Relaxed structures: Cmcm NiB(111) on Pmc21 AlGaN2(010) [wurtzite (10-10)]

2 cells of NiB(111) on 2 of AlGaN2(010), with [11-2] along [001]; the film is strained by +4.7% and −3.1% in the plane and −0.8% along its normal. The learned potential PET-MAD placed the film on the substrate, for up to three pairs of terminations. DFT then relaxed up to 6 Å on each side of the interface, with the rest of the substrate held and the rest of the film rigid, and the same atoms of each slab alone.

The interface (16 Al, 24 B, 16 Ga, 32 N and 24 Ni atoms), relaxed in r2SCAN+rVV10:
112
Lattice="0 5.0877 0 -6.2829 0 0 0 0 46.08" pbc="T T F"
N -3.141 1.965 6.926
N 0 1.965 6.926
Ga -3.142 0.17 7.139
Ga 0 0.17 7.139
Al -4.711 2.531 7.688
Al -1.57 2.531 7.688
N -4.712 4.422 7.794
N -1.57 4.422 7.794
N -4.713 1.895 9.53
N -1.571 1.895 9.53
Al -4.712 0.012 9.614
Al -1.571 0.012 9.614
N -3.142 4.499 10.439
N 0 4.499 10.439
Ga -3.142 2.53 10.457
Ga -0.001 2.53 10.457
Ga -3.142 0.002 12.297
Ga 0 0.002 12.297
N -3.142 1.963 12.326
N 0 1.963 12.326
Al -4.712 2.544 13.198
Al -1.571 2.544 13.198
N -4.712 4.433 13.235
N -1.571 4.433 13.235
Al -4.712 0 15
Al -1.571 0 15
N -4.712 1.889 14.963
N -1.571 1.889 14.963
Ga -3.142 2.546 15.902
Ga 0 2.546 15.902
N -3.142 4.507 15.873
N 0 4.507 15.873
Ga -3.142 0.002 17.732
Ga 0 0.002 17.732
N -3.142 1.963 17.761
N 0 1.963 17.761
Al -4.712 2.544 18.633
Al -1.571 2.544 18.633
N -4.712 4.433 18.67
N -1.571 4.433 18.67
Al -4.712 0 20.436
Al -1.571 0 20.436
N -4.712 1.889 20.398
N -1.571 1.889 20.398
Ga -3.142 2.546 21.337
Ga 0 2.546 21.337
N -3.142 4.507 21.308
N 0 4.507 21.308
Ga -3.132 0.003 23.167
Ga -0.01 0.001 23.164
N -3.136 1.961 23.19
N -0.001 1.96 23.188
Al -4.71 2.548 24.05
Al -1.567 2.543 24.066
N -4.712 4.434 24.072
N -1.572 4.434 24.124
Al -4.752 0.002 25.831
N -4.713 1.879 25.81
N -1.555 1.87 25.826
Al -1.538 5.075 25.92
N -6.249 4.485 26.729
N -3.184 4.473 26.691
Ga -3.147 2.464 26.765
Ga -6.264 2.553 26.792
B -3.436 4.543 28.126
Ni -5.757 5.024 28.648
B -0.703 1.675 28.781
Ni -2.602 2.545 29.029
B -3.837 0.81 29.156
Ni -5.135 2.495 29.193
B -0.712 3.382 29.296
Ni -1.887 0.056 29.374
B -5.065 0.879 30.49
B -1.927 3.471 30.683
Ni -3.835 4.248 30.789
Ni -0.702 1.74 30.853
Ni -0.041 4.324 31.134
Ni -3.215 1.749 31.256
B -5.107 2.572 31.299
B -1.958 0.046 31.407
B -3.243 0.131 32.628
B -0.054 2.713 32.607
Ni -5.138 0.946 32.721
Ni -1.993 3.494 32.784
Ni -1.351 1.033 33.179
Ni -4.493 3.577 33.179
B -3.253 1.833 33.328
B -0.111 4.377 33.328
B -4.465 1.927 34.593
B -1.323 4.471 34.593
Ni -3.227 0.183 34.741
Ni -0.085 2.727 34.741
Ni -5.73 0.266 35.175
Ni -2.589 2.81 35.175
B -1.369 1.072 35.294
B -4.511 3.616 35.294
B -2.613 1.178 36.575
B -5.754 3.722 36.575
Ni -4.503 2.013 36.679
Ni -1.361 4.557 36.679
Ni -0.728 2.03 37.068
Ni -3.869 4.574 37.068
B -5.803 0.303 37.321
B -2.661 2.847 37.321
B -0.742 0.422 38.75
Ni -2.644 1.218 38.691
B -3.883 2.966 38.75
Ni -5.786 3.762 38.691
Ni -5.131 1.244 38.982
Ni -1.99 3.788 38.982
B -0.751 2.147 39.17
B -3.893 4.691 39.17

The strained slab of Cmcm NiB(111) alone (24 B and 24 Ni atoms), relaxed in r2SCAN+rVV10:
48
Lattice="0 5.0877 0 -6.2829 0 0 0 0 24" pbc="T T F"
B -0.657 1.637 6.77
B -3.798 4.181 6.77
Ni -2.561 2.523 6.97
Ni -5.702 5.067 6.97
B -3.816 0.822 7.19
B -0.674 3.365 7.191
Ni -1.919 0.027 7.252
Ni -5.06 2.571 7.251
B -5.038 0.939 8.61
B -1.897 3.483 8.61
Ni -0.693 1.732 8.873
Ni -3.834 4.276 8.873
Ni -3.198 1.781 9.274
Ni -0.057 4.325 9.274
B -1.961 0.058 9.379
B -5.102 2.602 9.379
B -3.204 0.16 10.661
B -0.062 2.704 10.661
Ni -5.123 0.962 10.776
Ni -1.982 3.505 10.776
Ni -1.338 1.046 11.218
Ni -4.479 3.59 11.218
B -3.24 1.846 11.368
B -0.098 4.39 11.368
B -4.452 1.941 12.633
B -1.31 4.484 12.633
Ni -3.213 0.196 12.781
Ni -0.072 2.74 12.781
Ni -5.717 0.279 13.214
Ni -2.575 2.823 13.214
B -1.356 1.085 13.334
B -4.497 3.629 13.334
B -2.599 1.191 14.614
B -5.741 3.735 14.614
Ni -4.489 2.026 14.718
Ni -1.348 4.57 14.718
Ni -0.715 2.044 15.107
Ni -3.856 4.588 15.107
B -5.789 0.316 15.36
B -2.648 2.86 15.36
Ni -2.631 1.232 16.731
Ni -5.772 3.776 16.731
B -0.729 0.435 16.789
B -3.87 2.979 16.789
Ni -5.118 1.257 17.021
Ni -1.976 3.801 17.021
B -0.738 2.16 17.209
B -3.88 4.704 17.209
